Relaxed structures: Im-3m Mo(110) on P2/c YTaO4(010)

8 cells of Mo(110) on 2 of YTaO4(010), with [1-11] along [001]; the film is strained by −0.5% and −3.7% in the plane and +1.4% along its normal. The learned potential PET-MAD placed the film on the substrate, for up to three pairs of terminations. DFT then relaxed up to 6 Å on each side of the interface, with the rest of the substrate held and the rest of the film rigid, and the same atoms of each slab alone.

The interface (Mo48O64Ta16Y16), relaxed in r2SCAN+rVV10:
144
Lattice="0.6015 5.2583 0 -10.2164 0 0 0 0 48" pbc="T T F"
O -6.535 0.232 6.974
O -1.427 0.232 6.974
O -8.489 2.405 6.972
O -3.381 2.405 6.972
Y -4.659 3.946 7.928
Y 0.45 3.946 7.928
Ta -7.515 1.316 8.086
Ta -2.406 1.316 8.086
O -8.877 0.078 8.831
O -3.769 0.078 8.831
O -6.148 2.553 8.833
O -1.04 2.553 8.833
O -8.536 2.687 9.636
O -3.428 2.687 9.636
O -5.889 5.2 9.637
O -0.78 5.2 9.637
Ta -7.212 3.943 10.331
Ta -2.104 3.943 10.331
Y -4.958 1.315 10.685
Y 0.15 1.315 10.685
O -6.039 3.128 11.519
O -0.931 3.128 11.519
O -8.385 4.76 11.517
O -3.277 4.76 11.517
O -6.33 0.522 12.422
O -1.222 0.522 12.422
O -8.694 2.107 12.422
O -3.585 2.107 12.422
Y -4.657 3.944 13.249
Y 0.451 3.944 13.249
Ta -7.512 1.315 13.635
Ta -2.404 1.315 13.635
O -8.843 0.04 14.356
O -3.735 0.04 14.356
O -6.181 2.59 14.356
O -1.073 2.59 14.356
O -8.543 2.669 15.031
O -3.434 2.669 15.031
O -5.88 5.219 15.031
O -0.772 5.219 15.031
Ta -7.211 3.944 15.752
Ta -2.103 3.944 15.752
Y -4.958 1.315 16.138
Y 0.15 1.315 16.138
O -6.03 3.151 16.965
O -0.921 3.151 16.965
O -8.393 4.736 16.965
O -3.285 4.736 16.965
O -6.33 0.522 17.854
O -1.222 0.522 17.854
O -8.694 2.107 17.854
O -3.585 2.107 17.854
Y -4.657 3.944 18.68
Y 0.451 3.944 18.68
Ta -7.512 1.315 19.067
Ta -2.404 1.315 19.067
O -8.843 0.04 19.788
O -3.735 0.04 19.788
O -6.181 2.59 19.788
O -1.073 2.59 19.788
O -8.543 2.669 20.463
O -3.434 2.669 20.463
O -5.88 5.219 20.463
O -0.772 5.219 20.463
Ta -7.211 3.944 21.183
Ta -2.103 3.944 21.183
Y -4.958 1.315 21.57
Y 0.15 1.315 21.57
O -6.03 3.151 22.397
O -0.921 3.151 22.397
O -8.393 4.736 22.397
O -3.285 4.736 22.397
O -6.341 0.526 23.34
O -1.222 0.507 23.256
O -8.684 2.103 23.34
O -3.586 2.122 23.256
Y -4.68 3.929 24.119
Y -9.743 3.96 24.119
Ta -2.404 1.315 24.449
Ta -7.512 1.315 24.559
O -3.724 0.017 25.13
O -1.085 2.615 25.13
O -8.828 0.032 25.277
O -6.196 2.599 25.277
O -3.464 2.635 25.883
O -0.743 5.255 25.883
O -8.566 2.689 25.99
O -5.857 5.201 25.99
Ta -2.104 3.945 26.493
Ta -7.211 3.945 26.707
Y -4.942 1.305 27.016
Y 0.134 1.327 27.017
O -1.032 3.069 27.726
O -3.176 4.82 27.727
O -6.17 3.009 27.984
O -8.248 4.885 27.985
Mo -0.95 2.937 29.823
Mo -3.252 4.962 29.823
Mo -8.794 0.939 29.861
Mo -6.227 1.701 29.862
Mo -8.616 3.559 29.911
Mo -5.805 4.34 29.911
Mo -1.243 0.366 30.067
Mo -3.562 2.273 30.067
Mo -7.659 0.013 32.082
Mo -7.364 2.628 32.082
Mo -4.73 3.317 32.131
Mo -9.691 4.583 32.131
Mo -5.038 0.668 32.154
Mo -2.403 1.321 32.157
Mo -9.985 1.973 32.154
Mo -2.102 3.95 32.163
Mo -1.234 0.331 34.404
Mo -8.826 0.993 34.39
Mo -6.196 1.649 34.39
Mo -3.572 2.31 34.404
Mo -0.939 2.958 34.405
Mo -8.516 3.622 34.377
Mo -5.905 4.278 34.377
Mo -3.266 4.941 34.406
Mo -7.661 0.006 36.649
Mo -5.032 0.663 36.649
Mo -2.403 1.32 36.649
Mo 0.227 1.978 36.649
Mo -7.361 2.635 36.649
Mo -4.731 3.292 36.649
Mo -2.102 3.95 36.649
Mo 0.527 4.607 36.649
Mo -1.234 0.335 38.902
Mo -8.822 0.992 38.902
Mo -6.192 1.649 38.902
Mo -3.563 2.307 38.902
Mo -0.934 2.964 38.902
Mo -8.521 3.621 38.902
Mo -5.891 4.279 38.902
Mo -3.262 4.936 38.902
Mo -7.657 0.009 41.081
Mo -5.028 0.667 41.081
Mo -2.399 1.324 41.081
Mo -9.986 1.981 41.081
Mo -7.357 2.639 41.081
Mo -4.727 3.296 41.081
Mo -2.098 3.953 41.081
Mo -9.685 4.611 41.081

The strained slab of Im-3m Mo(110) alone (Mo48), relaxed in r2SCAN+rVV10:
48
Lattice="0.6015 5.2583 0 -10.2164 0 0 0 0 25.6" pbc="T T F"
Mo -1.242 0.337 7.221
Mo -8.83 0.993 7.22
Mo -6.2 1.651 7.22
Mo -3.571 2.308 7.22
Mo -0.942 2.965 7.22
Mo -8.529 3.623 7.221
Mo -5.899 4.28 7.22
Mo -3.271 4.936 7.22
Mo -7.665 0.008 9.4
Mo -5.037 0.665 9.4
Mo -2.407 1.322 9.4
Mo 0.222 1.979 9.4
Mo -7.365 2.637 9.4
Mo -4.736 3.294 9.4
Mo -2.106 3.951 9.4
Mo 0.523 4.608 9.4
Mo -1.243 0.336 11.667
Mo -8.83 0.993 11.667
Mo -6.201 1.651 11.667
Mo -3.572 2.308 11.667
Mo -0.942 2.965 11.667
Mo -8.53 3.623 11.667
Mo -5.9 4.28 11.667
Mo -3.271 4.937 11.667
Mo -7.667 0.007 13.922
Mo -5.038 0.664 13.922
Mo -2.409 1.321 13.922
Mo 0.221 1.979 13.922
Mo -7.366 2.636 13.922
Mo -4.737 3.293 13.922
Mo -2.108 3.951 13.922
Mo 0.521 4.608 13.922
Mo -1.24 0.336 16.176
Mo -8.827 0.993 16.176
Mo -6.198 1.651 16.176
Mo -3.569 2.308 16.176
Mo -0.94 2.965 16.176
Mo -8.527 3.622 16.176
Mo -5.897 4.28 16.176
Mo -3.268 4.937 16.176
Mo -7.663 0.011 18.355
Mo -5.034 0.668 18.355
Mo -2.405 1.325 18.355
Mo 0.225 1.982 18.355
Mo -7.363 2.64 18.355
Mo -4.733 3.297 18.355
Mo -2.104 3.954 18.355
Mo 0.525 4.612 18.355
